Relaxed surfaces of Ba4NaCu3S4F4 (P-42m)

Miller indices refer to the conventional cell with roughly a = 5.9 Å, c = 9.2 Å. A slab's termination, or an adsorbate's site, needn't be the most stable one. Unless it was free, the lattice is the bulk crystal's, which may come from another functional.

A (112) slab (16 Ba, 12 Cu, 16 F, 4 Na and 16 S atoms), relaxed in r2SCAN with the first 32 atoms held:
64
Lattice="8.3554 0 0 0 12.3247 0 0 0 26.5489" pbc="T T F"
F 2.089 5.244 10.971
F 6.267 5.244 10.971
Cu 2.089 11.407 10.971
Cu 6.267 11.407 10.971
Ba 2.075 2.662 11.431
Ba 6.281 2.662 11.431
S 2.205 8.995 11.589
S 6.15 8.995 11.589
S 0 0.156 11.803
Ba 4.178 6.42 12.036
S 4.178 12.323 11.975
Ba 0 6.4 12.057
F 0 3.828 12.507
F 4.178 3.828 12.507
Na 0 9.99 12.507
Cu 4.178 9.99 12.507
F 2.089 2.412 14.042
F 6.267 2.412 14.042
Cu 2.089 8.574 14.042
Cu 6.267 8.574 14.042
Ba 2.103 12.155 14.503
Ba 6.252 12.155 14.503
S 1.972 6.163 14.66
S 6.383 6.163 14.66
S 4.178 9.648 14.874
S 0 9.491 15.046
Ba 0 3.588 15.107
Ba 4.178 3.568 15.128
F 0 0.996 15.578
F 4.178 0.996 15.578
Cu 0 7.158 15.578
Na 4.178 7.158 15.578
F 2.137 7.986 7.8
F 6.219 7.986 7.8
Cu 1.281 1.345 8.271
Cu 7.075 1.345 8.271
S 0 3.09 8.423
Ba 2.144 5.444 8.43
Ba 6.211 5.444 8.43
S 1.991 11.618 8.545
S 6.364 11.618 8.545
Ba 0 9.083 8.715
Ba 4.178 9.25 8.949
Na 4.178 0.664 9.047
S 4.178 3.248 8.98
F 0 6.564 9.359
F 4.178 6.701 9.396
Cu 0 12.083 9.649
F 2.083 11.874 17.163
F 6.272 11.874 17.163
Cu 2.101 5.742 17.483
Cu 6.254 5.742 17.483
Ba 2.059 9.21 17.644
Ba 6.297 9.21 17.644
S 2.164 3.227 17.878
S 6.191 3.227 17.878
S 0 6.749 17.882
Ba 0 0.68 18.058
Ba 4.178 0.718 18.099
Cu 4.178 4.403 18.172
S 4.178 6.689 18.181
F 0 10.505 18.713
F 4.178 10.48 18.656
Na 0 4.427 19.117

A (110) slab (12 Ba, 9 Cu, 12 F, 3 Na and 12 S atoms), relaxed in r2SCAN with the first 24 atoms held:
48
Lattice="8.3554 0 0 0 9.0601 0 0 0 28.3331" pbc="T T F"
S 0 5.884 11.961
F 2.089 0 12.078
F 6.267 0 12.078
Ba 0 1.586 12.063
Ba 4.178 1.586 12.092
Cu 2.089 4.53 12.078
Cu 6.267 4.53 12.078
S 4.178 5.884 12.194
F 0 0 14.167
F 4.178 0 14.167
S 2.205 3.176 14.167
S 6.15 3.176 14.167
Na 0 4.53 14.167
Cu 4.178 4.53 14.167
Ba 2.103 7.474 14.167
Ba 6.252 7.474 14.167
S 4.178 5.884 16.139
Ba 4.178 1.586 16.241
F 2.089 0 16.255
F 6.267 0 16.255
Ba 0 1.586 16.27
Cu 2.089 4.53 16.255
Cu 6.267 4.53 16.255
S 0 5.884 16.372
F 1.817 0.258 7.641
Ba 0.338 2.1 7.957
S 0.013 5.791 8.022
Cu 6.934 4.53 8.93
F 8.199 0.242 9.745
Na 4.054 4.485 9.735
Ba 2.019 7.903 9.701
F 4.298 8.823 9.905
Cu 0.742 4.865 10.014
Ba 6.38 7.493 10.093
S 2.015 3.006 10.219
S 6.184 3.009 10.164
S 2.015 3.006 18.114
S 6.184 3.009 18.169
Ba 6.38 7.493 18.241
Cu 0.742 4.865 18.319
F 4.298 8.823 18.428
F 8.199 0.242 18.588
Na 4.054 4.485 18.598
Ba 2.019 7.903 18.632
Cu 6.934 4.53 19.403
S 0.013 5.791 20.312
Ba 0.338 2.1 20.376
F 1.817 0.258 20.692

A (102) slab (12 Ba, 9 Cu, 12 F, 3 Na and 12 S atoms), relaxed in r2SCAN with the first 16 atoms held:
48
Lattice="5.9082 0 0 0 14.89 0 0 0 25.5071" pbc="T T F"
Ba 1.487 11.241 11.495
S 1.559 3.994 11.635
Cu 0 5.925 11.861
Cu 2.954 5.925 11.861
F 0 13.37 11.861
F 2.954 13.37 11.861
S 1.559 7.856 12.087
Ba 1.487 0.609 12.227
Ba 4.421 8.88 13.305
S 4.349 1.519 13.533
Na 0 3.581 13.658
Cu 2.954 3.581 13.658
F 0 11.026 13.658
F 2.954 11.026 13.658
S 4.349 5.642 13.784
Ba 4.421 13.171 14.012
S 1.786 8.815 7.467
Cu 1.439 10.949 7.808
Ba 1.474 1.263 8.029
F 2.956 3.298 8.228
F 0.133 3.366 8.296
S 1.406 13.007 8.404
Ba 1.624 5.435 8.695
Cu 3.203 9.622 8.832
Na 0.083 8.484 9.489
Ba 4.412 13.449 9.695
F 2.993 0.852 9.967
F 5.867 0.86 9.978
S 4.54 6.192 9.958
Ba 4.446 3.04 10.385
Cu 3.193 7.938 10.506
S 4.374 10.314 10.502
Ba 1.506 6.462 15.167
S 1.567 14.12 15.395
Cu 3.03 1.209 15.475
F 0.057 8.701 15.579
F 2.911 8.694 15.575
S 1.633 3.246 15.673
Ba 1.494 10.957 15.758
Cu 0.501 1.244 15.997
Ba 4.462 4.044 16.828
Cu 3.412 13.884 16.854
S 4.328 11.764 17.152
S 4.515 0.985 17.3
F 3.046 6.256 17.288
F 5.859 6.267 17.285
Ba 4.437 8.297 17.487
Na 0.201 13.817 17.849

A (101) slab (12 Ba, 9 Cu, 12 F, 3 Na and 12 S atoms), relaxed in r2SCAN with the first 16 atoms held:
48
Lattice="5.9082 0 0 0 10.8163 0 0 0 29.1676" pbc="T T F"
S 4.349 10.142 12.849
Ba 1.487 4.878 13.053
F 0 2.748 13.416
F 2.954 2.748 13.416
Na 0 8.156 13.416
Cu 2.954 8.156 13.416
Ba 1.487 0.619 13.778
S 4.349 6.171 13.982
Ba 4.421 3.276 15.511
S 1.559 8.439 15.461
F 0 1.135 15.89
F 2.954 1.135 15.89
Cu 0 6.543 15.89
Cu 2.954 6.543 15.89
S 1.559 4.647 16.319
Ba 4.421 9.81 16.269
Na 0.039 0.545 7.944
S 4.076 2.3 8.161
F 2.886 6.004 8.425
F 0.116 6.059 8.423
Ba 1.552 8.088 8.372
Ba 1.47 3.902 8.762
S 4.472 9.248 8.782
Cu 3.234 0.364 9.044
S 1.362 0.594 10.41
Ba 4.447 6.398 10.429
Cu 5.352 9.999 10.751
F 0.039 4.323 10.909
F 2.898 4.331 10.908
Cu 2.77 9.715 11.186
Ba 4.415 2.282 11.322
S 1.676 7.677 11.418
S 4.417 6.966 17.787
Ba 1.477 1.578 17.955
Cu 2.911 5.131 18.273
Na 0.04 4.921 18.403
F 2.993 10.376 18.413
F 5.825 10.378 18.421
Ba 1.487 8.307 18.848
S 4.14 3.113 19.017
Cu 5.74 2.822 20.439
S 1.679 5.572 20.36
Cu 2.223 3.444 20.53
Ba 4.353 10.751 20.612
F 3.061 8.589 20.899
F 5.808 8.649 20.872
Ba 4.496 6.553 21.074
S 1.358 1.52 21.259

A (210) slab (32 Ba, 24 Cu, 32 F, 8 Na and 32 S atoms), relaxed in r2SCAN with the first 48 atoms held:
128
Lattice="13.211 0 0 0 18.1202 0 0 0 26.3688" pbc="T T F"
Ba 1.977 7.474 11.216
Ba 1.977 16.534 11.216
S 1.945 3.176 11.313
S 1.945 12.236 11.313
F 3.963 0 11.863
F 10.569 0 11.863
Cu 3.963 4.53 11.863
Na 10.569 4.53 11.863
F 3.963 9.06 11.863
F 10.569 9.06 11.863
Cu 3.963 13.59 11.863
Na 10.569 13.59 11.863
S 5.982 3.176 12.413
S 5.982 12.236 12.413
Ba 12.564 1.586 12.528
Ba 5.949 7.474 12.51
Ba 12.564 10.646 12.528
Ba 5.949 16.534 12.51
S 12.661 5.884 12.561
S 12.661 14.944 12.561
F 1.321 0 13.184
F 7.927 0 13.184
Cu 1.321 4.53 13.184
Cu 7.927 4.53 13.184
F 1.321 9.06 13.184
F 7.927 9.06 13.184
Cu 1.321 13.59 13.184
Cu 7.927 13.59 13.184
Ba 3.289 1.586 13.84
S 3.192 5.884 13.808
Ba 3.289 10.646 13.84
S 3.192 14.944 13.808
Ba 9.904 7.474 13.859
Ba 9.904 16.534 13.859
S 9.871 3.176 13.955
S 9.871 12.236 13.955
F 5.284 0 14.506
F 11.89 0 14.506
Na 5.284 4.53 14.506
Cu 11.89 4.53 14.506
F 5.284 9.06 14.506
F 11.89 9.06 14.506
Na 5.284 13.59 14.506
Cu 11.89 13.59 14.506
S 0.697 3.176 15.056
S 0.697 12.236 15.056
Ba 0.665 7.474 15.152
Ba 0.665 16.534 15.152
F 12.156 18.069 7.736
F 5.434 0.294 7.841
F 2.933 11.513 8.123
Na 2.818 13.753 8.329
Ba 7.015 16.725 8.421
Ba 0.49 1.58 8.512
S 7.227 12.268 8.571
S 0.296 14.642 8.624
S 7.452 3.657 8.694
Ba 7.248 6.745 8.693
Ba 0.554 11.1 8.704
S 0.552 6.079 8.773
Cu 9.565 3.668 9.033
Na 2.733 4.77 8.953
F 9.191 8.349 9.03
Cu 11.767 13.503 9.044
Cu 5.752 13.714 9.018
F 9.049 17.983 9.084
F 2.532 0.338 9.224
Cu 9.139 13.259 9.424
Ba 11.227 16.793 9.643
S 10.823 11.728 9.673
Ba 4.656 1.588 9.834
S 11.454 3.12 9.891
Ba 4.662 10.8 9.932
Ba 11.329 7.317 9.96
S 4.462 15.071 9.98
S 4.702 5.93 10.143
F 6.404 8.878 10.147
F 0.066 9.224 10.328
F -0.001 0.042 10.519
Cu 0.134 4.532 10.452
F 6.551 18.099 10.506
Cu 6.64 4.454 10.683
Cu 0.372 13.826 10.779
S 8.623 15.088 10.813
Ba 8.493 10.19 10.903
Cu 7.174 13.387 10.941
Ba 8.56 1.51 11.103
S 8.46 6.058 11.485
S 7.393 15.118 14.884
Ba 7.293 10.57 15.266
Cu 8.679 4.327 15.427
Ba 7.36 1.13 15.465
Cu 2.27 4.766 15.59
S 7.231 6.027 15.556
Cu 9.213 13.514 15.686
F 2.643 9.103 15.849
F 9.303 9.039 15.863
Cu 2.508 13.592 15.917
F 2.576 0.163 16.041
S 11.152 14.99 16.226
F 9.45 17.939 16.222
Ba 11.191 1.74 16.437
S 11.391 6.011 16.389
Ba 4.524 16.377 16.409
Ba 11.197 10.648 16.534
S 4.4 12.18 16.477
S 5.03 2.667 16.696
Ba 4.626 7.733 16.726
Cu 6.714 4.199 16.945
F 0.11 9.399 17.145
Cu 4.087 4.443 17.325
F 6.805 8.922 17.285
Cu 6.288 12.728 17.336
F 6.662 17.409 17.339
Cu 10.101 4.654 17.35
Na 13.12 13.83 17.416
S 2.09 15.139 17.596
Ba 2.088 2.04 17.665
S 2.346 5.582 17.745
S 8.401 12.717 17.675
Ba 8.605 15.805 17.676
S 8.626 3.208 17.798
Ba 8.838 7.665 17.948
Ba 2.152 10.64 17.856
Na 13.035 4.693 18.04
F 12.92 2.453 18.246
F 10.419 9.354 18.528
F 3.698 9.008 18.633

A (100) slab (16 Ba, 12 Cu, 16 F, 4 Na and 16 S atoms), relaxed in r2SCAN with the first 24 atoms held:
64
Lattice="9.0601 0 0 0 11.8163 0 0 0 27.6163" pbc="T T F"
S 5.884 1.559 12.249
S 3.176 4.349 12.249
S 5.884 7.468 12.249
S 3.176 10.257 12.249
Ba 1.586 1.487 12.321
Ba 7.474 4.421 12.321
Ba 1.586 7.395 12.321
Ba 7.474 10.329 12.321
F 0 0 13.808
Na 4.53 0 13.808
F 0 2.954 13.808
Cu 4.53 2.954 13.808
F 0 5.908 13.808
Na 4.53 5.908 13.808
F 0 8.862 13.808
Cu 4.53 8.862 13.808
Ba 7.474 1.487 15.295
Ba 1.586 4.421 15.295
Ba 7.474 7.395 15.295
Ba 1.586 10.329 15.295
S 3.176 1.559 15.368
S 5.884 4.349 15.368
S 3.176 7.468 15.368
S 5.884 10.257 15.368
Na 4.423 0.163 7.527
F 8.934 8.522 7.829
F 8.928 0.514 7.891
Cu 4.459 9.053 8.914
Ba 1.012 10.396 9.008
S 6.018 10.499 9.081
Ba 7.432 7.307 9.313
Ba 7.354 1.63 9.444
S 3.126 7.44 9.388
S 3.237 1.365 9.542
Ba 2.087 4.36 9.456
S 5.77 4.46 9.575
Cu 4.256 11.249 10.462
F 0.144 5.861 10.611
F 0.126 3.018 10.669
Cu 4.623 6.118 10.687
F 8.933 0.046 10.837
F 8.951 8.842 10.807
Cu 4.57 2.864 10.862
Cu 4.301 8.627 11.249
Cu 4.76 2.719 16.368
F 0.109 2.934 16.809
F 0.128 5.954 16.779
Cu 4.49 8.772 16.755
Cu 4.437 0.21 16.929
F 8.934 8.926 16.947
F 8.916 11.769 17.005
Cu 4.804 5.341 17.154
S 3.29 10.368 18.042
S 5.824 7.273 18.075
S 5.935 1.532 18.228
Ba 1.706 7.538 18.172
Ba 6.973 10.268 18.161
Ba 1.628 1.399 18.303
S 3.042 4.591 18.535
Ba 8.048 4.488 18.608
Cu 4.601 3.145 18.702
F 0.132 6.422 19.726
F 0.126 2.613 19.787
Na 4.637 6.071 20.09
